Relaxed structures: amorphous Zr77Al16Fe7

A learned potential made each cell by melting and quenching, and DFT then relaxed it at 0 K.

A cell of the glass, with its volume free (16 Al, 7 Fe and 77 Zr atoms), relaxed in r2SCAN:
100
Lattice="12.8573 0 0 0 12.8573 0 0 0 12.8573" pbc="T T T"
Zr 4.658 8.934 0.01
Zr 7.571 2.066 0.22
Al 4.616 2.466 0.319
Zr 0.015 2.534 0.487
Zr 0.433 10.002 0.703
Al 8.881 12.279 0.651
Al 11.715 12.405 0.752
Al 9.986 3.574 0.861
Fe 7.642 4.752 0.93
Zr 4.177 5.567 0.976
Zr 1.872 0.402 1.17
Zr 9.466 6.478 1.487
Zr 10.377 9.771 1.514
Al 1.344 5.189 1.633
Al 12.296 7.391 1.696
Zr 6.484 7.203 1.782
Zr 6.519 10.786 2.109
Zr 2.423 7.816 2.18
Zr 4.898 0.474 2.287
Zr 3.058 10.786 2.333
Zr 10.555 1.331 2.531
Zr 3.002 3.018 2.568
Zr 5.99 3.691 2.694
Fe 4.749 8.849 2.756
Al 7.78 0.624 2.859
Zr 11.696 4.571 2.897
Fe 0.253 9.288 3.232
Al 0.399 1.985 3.272
Zr 8.817 3.262 3.503
Zr 0.018 11.944 3.498
Zr 9.819 11.469 3.736
Zr 7.915 9.069 3.921
Zr 4.128 5.849 3.957
Zr 2.869 0.359 4.129
Zr 7.693 5.951 4.083
Zr 10.598 8.108 4.071
Zr 0.375 6.978 4.615
Zr 1.393 4.395 4.658
Fe 7.43 11.831 4.769
Zr 2.537 9.036 4.896
Zr 5.058 11.1 4.86
Zr 6.009 1.403 4.958
Zr 5.494 8.065 5.283
Zr 11.281 2.58 5.512
Zr 10.487 5.379 5.48
Al 12.303 9.771 5.622
Zr 8.852 0.9 5.797
Zr 3.943 3.409 5.895
Zr 1.218 1.579 5.968
Zr 1.618 11.485 6.223
Al 11.613 12.447 6.211
Zr 7.744 3.888 6.331
Fe 5.626 5.546 6.521
Zr 9.352 10.392 6.49
Zr 8.296 7.245 6.635
Zr 3.053 6.398 6.735
Al 3.898 0.294 6.868
Zr 11.446 7.381 7.147
Fe 6.903 9.556 7.106
Zr 0.349 4.617 7.417
Zr 4.062 9.977 7.484
Zr 6.808 12.164 7.546
Zr 1.244 8.611 7.822
Zr 5.872 2.096 7.887
Zr 12.358 1.587 8.332
Zr 5.566 7.407 8.513
Zr 11.583 10.197 8.485
Zr 2.511 2.437 8.569
Zr 10.441 4.494 8.558
Zr 9.952 12.849 8.763
Zr 4.695 4.561 8.962
Al 7.589 5.388 8.956
Fe 8.633 10.729 8.995
Zr 1.572 11.882 8.957
Zr 9.006 8.176 9.417
Al 2.085 5.92 9.508
Zr 4.495 12.3 9.597
Zr 8.179 2.661 9.668
Zr 12.206 6.933 9.832
Zr 6.289 9.923 10.01
Zr 3.246 8.927 10.076
Zr 0.037 3.513 10.402
Al 0.366 9.692 10.691
Zr 7.684 12.705 10.733
Al 5.506 1.889 10.752
Zr 12.78 12.807 11.029
Al 4.118 6.454 11.125
Zr 2.678 1.255 11.244
Zr 10.357 10.921 11.265
Zr 9.253 5.056 11.392
Zr 6.871 7.149 11.44
Zr 10.38 1.621 11.567
Zr 6.158 4.463 11.733
Zr 2.584 4.179 11.924
Zr 2.608 11.184 11.891
Zr 10.798 8.04 12.011
Zr 1.534 7.281 12.17
Zr 8.048 9.48 12.542
Zr 5.393 12.284 12.489
Zr 11.992 5.282 12.57

A cell of the glass, with its volume free (16 Al, 7 Fe and 77 Zr atoms), relaxed in r2SCAN:
100
Lattice="12.8615 0 0 0 12.8615 0 0 0 12.8615" pbc="T T T"
Zr 2.391 3.079 0.025
Zr 8.769 5.826 0.229
Zr 4.601 9.08 0.241
Zr 2.656 11.391 0.219
Zr 10.262 0.435 0.374
Zr 1.359 8.447 0.382
Zr 4.051 5.824 0.696
Zr 11.734 6.588 0.715
Zr 0.579 0.839 0.912
Al 12.516 3.656 0.903
Zr 7.349 1.379 0.978
Fe 3.236 0.724 1.097
Zr 5.359 11.952 1.134
Zr 8.166 11.263 1.329
Zr 9.623 3.531 1.405
Zr 7.545 8.291 1.366
Zr 10.757 9.449 1.46
Al 1.384 5.591 1.866
Zr 4.631 2.456 1.99
Zr 6.797 5.173 2.258
Fe 3.367 9.994 2.614
Zr 0.609 11.129 2.609
Fe 9.018 1.268 2.754
Al 5.182 7.561 2.787
Al 2.694 7.645 2.887
Zr 1.655 2.657 3.085
Zr 11.523 1.943 3.177
Zr 9.848 6.89 3.22
Zr 12.783 7.75 3.417
Zr 10.317 12.097 3.441
Zr 11.976 4.742 3.535
Zr 3.826 5.036 3.617
Al 8.759 9.59 3.641
Zr 3.469 12.617 3.625
Al 6.877 12.742 3.55
Zr 5.692 10.133 3.916
Zr 6.697 2.726 3.972
Zr 9.057 4.113 4.455
Zr 7.336 7.249 4.586
Al 3.936 2.471 4.846
Zr 11.49 9.95 4.909
Zr 1.921 9.977 4.949
Zr 0.344 0.089 5.088
Al 8.753 1.064 5.275
Zr 1.59 6.051 5.339
Zr 4.042 7.889 5.526
Zr 5.83 5.132 5.885
Zr 11.297 6.219 5.909
Zr 11.103 2.795 6.023
Zr 1.232 3.211 6.025
Zr 8.022 11.149 5.952
Zr 5.806 0.703 6.294
Al 9.351 8.467 6.265
Al 7.671 3.038 6.731
Zr 2.694 0.743 6.769
Zr 10.758 12.297 6.868
Zr 4.123 10.852 6.975
Zr 6.567 8.451 7.127
Zr 8.476 5.791 7.226
Zr 0.404 8.147 7.166
Fe 11.185 9.746 7.374
Zr 4.189 3.44 7.478
Zr 0.849 11.258 7.735
Fe 2.795 8.812 7.785
Zr 12.765 1.464 8.105
Zr 8.352 0.667 8.195
Zr 12.822 4.918 8.408
Zr 2.939 6.293 8.353
Zr 6.465 11.241 8.647
Zr 10.002 3.384 8.705
Al 5.91 5.925 8.716
Zr 10.49 7.227 8.749
Zr 8.975 10.121 8.884
Zr 4.46 0.518 9.023
Zr 6.657 3.017 9.363
Fe 7.615 7.795 9.427
Zr 4.906 8.718 9.502
Zr 2.163 2.778 9.578
Zr 11.803 10.018 9.722
Zr 10.773 0.087 10.089
Al 8.343 5.344 10.168
Zr 0.448 7.44 10.205
Zr 2.226 9.933 10.287
Zr 1.658 0.214 10.697
Zr 4.137 4.52 10.707
Zr 11.129 5.095 11.113
Al 4.805 11.288 11.103
Zr 12.283 2.389 11.199
Zr 7.549 12.692 11.228
Zr 9.092 2.573 11.263
Al 3.208 7.296 11.286
Al 7.081 9.728 11.432
Zr 9.484 7.974 11.456
Zr 6.246 6.843 11.614
Zr 1.22 5.189 11.698
Zr 4.635 1.305 11.785
Al 9.771 10.793 11.759
Fe 11.933 8.752 12.061
Zr 12.661 11.242 12.317
Zr 6.39 3.848 12.411

A cell of the glass, with its volume free (16 Al, 7 Fe and 77 Zr atoms), relaxed in r2SCAN:
100
Lattice="12.8767 0 0 0 12.8767 0 0 0 12.8767" pbc="T T T"
Zr 1.049 4.862 0.061
Zr 12.195 7.26 0.128
Zr 3.57 10.687 0.121
Zr 7.912 10.35 0.283
Al 11.801 2.931 0.444
Zr 5.837 7.998 0.515
Fe 1.812 0.036 0.823
Zr 4.097 1.134 0.794
Zr 7.425 5.166 0.955
Zr 2.531 7.694 1.275
Zr 12.107 0.157 1.396
Zr 6.898 2.168 1.517
Zr 0.782 10.24 1.674
Zr 9.092 0.109 1.784
Zr 10.363 9.738 1.87
Al 10.098 6.363 2.004
Zr 6.103 11.937 2
Zr 1.527 2.407 2.115
Al 4.539 3.692 2.095
Zr 9.602 3.215 2.5
Al 2.338 5.194 2.557
Zr 12.361 4.815 2.701
Al 3.287 11.826 2.683
Fe 11.933 2.234 2.9
Zr 7.778 7.833 2.905
Zr 4.692 9.315 3.005
Zr 4.933 6.39 3.074
Zr 12.348 7.799 3.32
Zr 4.214 1.447 3.903
Zr 6.777 4.164 4.037
Zr 1.081 0.06 4.123
Zr 11.901 10.764 4.08
Zr 8.317 10.961 4.079
Zr 7.597 1.046 4.259
Zr 10.725 0.528 4.434
Zr 1.842 10.023 4.552
Zr 9.726 5.642 4.653
Zr 2.301 7.058 4.713
Zr 3.55 4.09 4.92
Zr 0.391 2.814 5.037
Zr 5.284 11.58 5.004
Fe 7.464 6.4 5.26
Zr 9.544 8.525 5.32
Al 6.594 8.864 5.328
Zr 12.633 5.733 5.683
Zr 10.201 3.072 5.757
Al 4.056 9.191 5.836
Zr 5.029 6.435 6.162
Zr 12.276 8.643 6.412
Al 10.362 11.149 6.487
Zr 5.809 1.441 6.575
Zr 2.601 1.722 6.807
Zr 7.587 4.245 6.924
Zr 0.557 11.298 6.981
Zr 7.47 10.789 7.221
Zr 11.762 1.05 7.301
Zr 8.719 0.703 7.387
Zr 2.351 5.345 7.462
Al 4.74 3.831 7.584
Zr 3.826 11.826 7.616
Zr 10.108 5.871 7.714
Zr 7.444 7.253 7.68
Zr 2.196 8.334 7.805
Zr 0.045 3.579 8.224
Zr 5.195 9.021 8.347
Al 12.734 6.511 8.456
Zr 9.903 8.991 8.497
Fe 4.341 1.503 8.614
Al 9.849 3.107 8.794
Al 6.32 12.792 9.048
Zr 1.228 0.493 9.108
Zr 6.855 2.708 9.308
Zr 11.167 11.749 9.292
Zr 4.993 5.919 9.527
Zr 12.778 9.179 9.496
Zr 2.933 3.481 9.835
Zr 2.585 10.473 9.878
Fe 9.014 0.927 9.992
Zr 8.354 11.108 10.12
Zr 8.458 5.335 10.453
Al 10.827 7.149 10.452
Zr 7.24 8.221 10.545
Zr 11.646 1.566 10.572
Zr 1.701 6.485 10.583
Zr 11.814 4.568 10.726
Zr 3.826 0.318 10.757
Zr 5.572 10.688 10.913
Al 4.014 8.175 11.202
Zr 5.584 3.193 11.71
Fe 6.309 6.03 11.701
Zr 10.896 9.803 11.735
Zr 0.542 11.871 11.722
Zr 6.929 0.319 11.968
Zr 1.524 2 11.986
Al 1.293 9.074 11.982
Al 10.026 12.513 11.996
Zr 9.039 2.633 12.098
Zr 3.961 5.379 12.601
Zr 9.035 7.576 12.697
Fe 10.425 5.061 12.778

A cell of the glass, with its volume free (16 Al, 7 Fe and 77 Zr atoms), relaxed in r2SCAN:
100
Lattice="12.8556 0 0 0 12.8556 0 0 0 12.8556" pbc="T T T"
Fe 1.352 11.914 0.121
Zr 9.377 9.985 0.204
Zr 12.293 9.409 0.364
Zr 5.77 3.469 0.525
Zr 0.818 6.655 0.547
Zr 8.87 4.866 0.652
Zr 6.696 0.809 0.756
Zr 3.904 11.693 0.844
Zr 7.835 7.699 1.02
Zr 12.716 3.442 1.228
Zr 2.819 4.424 1.221
Zr 11.772 12.516 1.348
Zr 5.647 6.004 1.494
Zr 10.762 7.369 1.63
Zr 6.552 10.619 1.616
Zr 9.608 2.123 1.686
Al 8.923 12.2 1.874
Fe 4.123 9.484 2.163
Zr 1.528 0.63 2.325
Al 3.018 7.324 2.277
Zr 1.556 10.236 2.512
Zr 4.439 1.489 2.912
Al 11.184 10.13 2.906
Zr 10.988 4.762 3.225
Zr 7.039 3.223 3.347
Zr 8.509 9.599 3.387
Zr 1.139 5.53 3.566
Zr 8.233 6.051 3.597
Zr 6.919 0.207 3.808
Al 11.885 1.898 3.758
Zr 4.508 4.959 3.805
Zr 5.743 8.115 3.764
Zr 12.778 8.05 4.01
Zr 4.345 10.944 3.981
Zr 1.974 2.984 4.051
Fe 10.128 7.808 4.072
Zr 9.712 12.634 4.474
Zr 12.588 12.007 4.593
Zr 3.031 8.233 5.014
Zr 9.355 3.205 5.188
Zr 2.795 0.21 5.32
Zr 5.027 2.681 5.722
Fe 0.635 1.368 5.775
Al 8.097 7.931 5.799
Zr 10.515 9.529 5.789
Zr 7.067 10.766 5.756
Fe 5.333 12.755 5.889
Zr 10.324 6.118 6.001
Zr 1.339 10.166 6.018
Zr 12.577 3.919 6.15
Zr 6.755 5.212 6.199
Zr 3.007 5.417 6.175
Zr 11.083 0.979 6.672
Zr 7.652 1.195 6.683
Zr 0.266 7.228 6.917
Al 2.335 2.614 7.113
Zr 5.683 8.359 7.241
Zr 3.935 10.713 7.218
Al 9.273 11.737 7.408
Fe 8.616 9.346 7.894
Al 2.802 7.895 7.967
Zr 11.949 10.589 7.98
Zr 9.816 3.358 8.096
Zr 1.216 12.81 8.068
Zr 4.709 0.736 8.17
Fe 4.407 3.501 8.331
Al 10.726 8.009 8.42
Zr 8.152 6.67 8.523
Zr 6.725 11.062 8.626
Zr 1.892 5.088 8.742
Zr 4.983 6.016 8.784
Zr 12.755 2.515 8.92
Zr 6.925 3.591 8.921
Zr 11.654 5.349 9.055
Al 1.711 10.074 9.094
Al 11.153 0.189 9.473
Zr 8.366 0.897 9.559
Al 2.645 2.081 9.818
Zr 4.389 9.229 9.976
Zr 9.65 10.447 9.952
Zr 0.21 7.837 10.245
Al 9.179 4.823 10.565
Zr 3.076 12.155 10.628
Zr 7.258 8.829 10.723
Zr 5.594 1.561 10.815
Zr 12.586 11.114 10.92
Zr 4.158 4.214 10.985
Al 2.9 6.776 11.174
Zr 10.872 2.604 11.338
Zr 9.905 7.524 11.302
Zr 1.005 4.172 11.368
Zr 6.678 5.963 11.412
Zr 6.279 11.491 11.514
Zr 0.565 1.151 11.83
Al 8.077 2.701 11.787
Zr 9.451 12.761 12.024
Al 11.424 5.336 12.219
Zr 2.102 9.469 12.194
Zr 3.377 1.681 12.817
Zr 4.828 8.475 12.832

A cell of the glass, with its volume free (16 Al, 7 Fe and 77 Zr atoms), relaxed in r2SCAN:
100
Lattice="12.8609 0 0 0 12.8609 0 0 0 12.8609" pbc="T T T"
Zr 7.972 1.412 0.102
Zr 0.794 7.778 0.056
Zr 10.253 3.626 0.334
Zr 0.596 4.662 0.449
Zr 5.346 12.592 0.434
Zr 3.855 9.497 0.564
Zr 0.197 1.675 0.69
Zr 7.057 4.845 0.745
Al 11.016 6.438 0.674
Zr 9.166 11.013 0.91
Zr 2.106 12.194 1.021
Zr 8.351 7.854 1.345
Zr 3.93 4.418 1.373
Al 5.4 7.237 1.854
Zr 9.838 1.023 2.144
Al 3.069 1.75 2.073
Fe 8.375 3.118 2.119
Zr 11.335 8.864 2.156
Zr 6.313 10.119 2.181
Zr 11.967 12.002 2.209
Zr 5.909 2.301 2.502
Zr 1.407 9.751 2.556
Zr 2.582 6.739 2.691
Zr 9.31 5.336 2.895
Zr 11.627 2.96 3.141
Al 1.504 3.786 3.072
Zr 12.481 6.022 3.289
Zr 7.346 12.783 3.304
Zr 4.179 12.27 3.531
Zr 6.141 4.992 3.712
Zr 1.009 0.72 3.816
Zr 9.205 10.522 3.768
Zr 3.964 8.997 4.109
Zr 7.35 8.035 4.22
Zr 8.448 2.75 4.705
Zr 3.731 3.166 4.707
Al 12.101 10.572 4.692
Zr 10.863 0.414 4.932
Zr 10.475 7.903 4.904
Zr 0.955 8.186 5.061
Al 10.67 4.6 5.19
Zr 6.274 10.705 5.431
Zr 2.084 11.023 5.463
Zr 2.357 5.752 5.625
Zr 5.971 1.021 5.77
Zr 0.523 3.222 5.79
Fe 8.457 0.217 5.973
Zr 8.086 5.643 5.963
Zr 5.19 6.826 5.951
Zr 2.731 0.96 6.259
Zr 9.804 10.975 6.641
Zr 12.086 6.33 6.699
Zr 10.822 2.487 7.078
Zr 8.42 8.468 7.073
Al 2.973 8.745 7.096
Zr 5.575 4.085 7.209
Zr 0.016 12.518 7.328
Zr 12.381 9.421 7.389
Zr 4.329 11.783 7.76
Fe 4.737 1.72 7.917
Zr 7.868 2.184 8.01
Zr 2.533 3.937 7.98
Zr 5.636 9.017 8.029
Zr 7.251 11.73 8.274
Fe 0.111 1.95 8.415
Zr 9.623 4.954 8.446
Al 4.011 6.344 8.496
Zr 1.136 6.975 8.486
Al 12.579 4.338 8.6
Zr 10.131 0.279 8.777
Zr 6.946 6.377 8.86
Zr 10.488 7.761 9.06
Zr 1.808 10.728 9.121
Zr 2.472 1.229 9.189
Zr 10.626 10.703 9.732
Al 7.913 9.038 10.001
Zr 5.638 0.962 10.265
Zr 10.613 2.813 10.286
Fe 8.411 1.304 10.424
Zr 3.196 8.366 10.389
Al 12.859 8.868 10.377
Zr 4.692 4.271 10.476
Zr 0.26 0.183 10.629
Zr 7.581 3.745 10.616
Zr 2.1 5.447 10.739
Zr 5.361 10.491 10.69
Al 0.51 3.061 10.814
Zr 11.885 5.895 10.84
Zr 7.976 11.809 11.244
Al 3.187 12.25 11.206
Zr 8.876 6.231 11.501
Zr 5.926 7.312 11.655
Fe 1.949 10.123 11.827
Al 10.555 0.312 12.047
Zr 10.219 8.774 11.971
Zr 2.869 2.182 12.092
Fe 7.186 9.474 12.51
Al 5.53 2.641 12.569
Zr 12.435 10.771 12.558
Al 3.447 6.746 12.808

A cell of the glass, with its volume free (16 Al, 7 Fe and 77 Zr atoms), relaxed in r2SCAN:
100
Lattice="12.865 0 0 0 12.865 0 0 0 12.865" pbc="T T T"
Zr 5.59 10.3 0.496
Al 1.03 11.7 0.63
Zr 4.857 7.516 0.703
Fe 12.294 3.136 0.885
Fe 11.684 0.746 1.132
Al 0.381 9.163 1.087
Zr 10.386 8.53 1.15
Zr 1.83 3.991 1.313
Zr 12.425 5.973 1.332
Zr 6.329 0.151 1.528
Zr 9.734 3.868 1.516
Zr 7.329 5.694 1.462
Al 3.935 2.151 1.807
Zr 6.717 2.815 2.143
Zr 2.305 7.154 2.135
Zr 2.952 10.181 2.328
Zr 8.698 11.108 2.384
Zr 1.082 0.975 2.62
Zr 11.718 11.307 2.596
Zr 9.715 1.187 2.861
Zr 4.763 5.076 3.013
Zr 7.764 8.186 2.99
Al 5.923 10.706 3.307
Zr 11.884 3.356 3.508
Zr 10.345 6.203 3.466
Zr 3.998 12.799 3.616
Zr 12.414 8.471 3.713
Zr 4.785 8.12 3.783
Fe 9.834 9.249 3.939
Zr 8.091 4.246 4.135
Fe 5.345 2.084 4.251
Zr 0.718 5.649 4.256
Zr 2.879 2.904 4.394
Al 1.208 11.198 4.358
Fe 9.523 11.982 4.635
Zr 7.224 0.352 4.662
Al 2.149 8.449 4.83
Zr 12.011 0.388 4.989
Zr 7.701 10.087 5.433
Al 9.843 2.341 5.531
Zr 3.418 5.742 5.489
Al 5.697 4.03 5.666
Zr 6.62 6.875 5.661
Zr 4.129 10.594 5.741
Zr 11.207 10.414 5.786
Zr 9.717 7.544 6.021
Al 11.406 4.981 6.109
Zr 0.461 2.735 6.185
Al 4.871 0.69 6.286
Zr 2.183 0.169 6.495
Zr 12.819 7.593 6.74
Zr 8.639 4.791 6.92
Zr 1.21 10.175 7.124
Zr 9.477 12.742 7.096
Zr 7.223 2.138 7.242
Zr 3.318 7.645 7.408
Zr 3.547 3.013 7.465
Al 5.871 9.058 7.611
Zr 1.159 5.162 7.734
Zr 12.499 12.858 7.862
Zr 8.76 9.683 7.989
Zr 6.479 12.004 8.144
Zr 10.883 2.76 8.234
Zr 5.595 5.383 8.225
Zr 7.869 7.103 8.607
Zr 3.587 10.331 8.812
Zr 11.162 5.935 9.018
Zr 11.799 9.927 9.011
Zr 1.004 2.4 9.223
Zr 3.83 0.554 9.427
Zr 1.403 7.964 9.596
Zr 8.608 4.405 9.744
Al 8.615 1.466 9.824
Zr 3.16 5.084 9.89
Zr 9.228 11.463 9.894
Zr 5.699 2.877 9.995
Zr 4.417 7.718 10.314
Zr 1.259 11.782 10.333
Zr 11.407 0.421 10.4
Zr 6.627 9.677 10.406
Zr 9.649 8.445 10.663
Fe 4.473 11.264 10.815
Zr 6.658 6.005 11.226
Zr 0.451 4.598 11.3
Zr 6.485 12.711 11.269
Al 3.02 2.624 11.436
Zr 10.798 3.052 11.492
Zr 12.361 7.655 11.638
Zr 2.687 9.649 12.134
Zr 7.671 3.063 12.207
Zr 9.914 5.925 12.196
Al 2.288 6.643 12.193
Zr 11.452 10.864 12.234
Zr 0.635 1.388 12.288
Fe 5.286 1.94 12.444
Al 8.473 10.575 12.455
Zr 9.336 0.483 12.752
Zr 3.548 12.698 12.771
Zr 4.625 4.566 12.858
Al 7.67 8.142 12.861
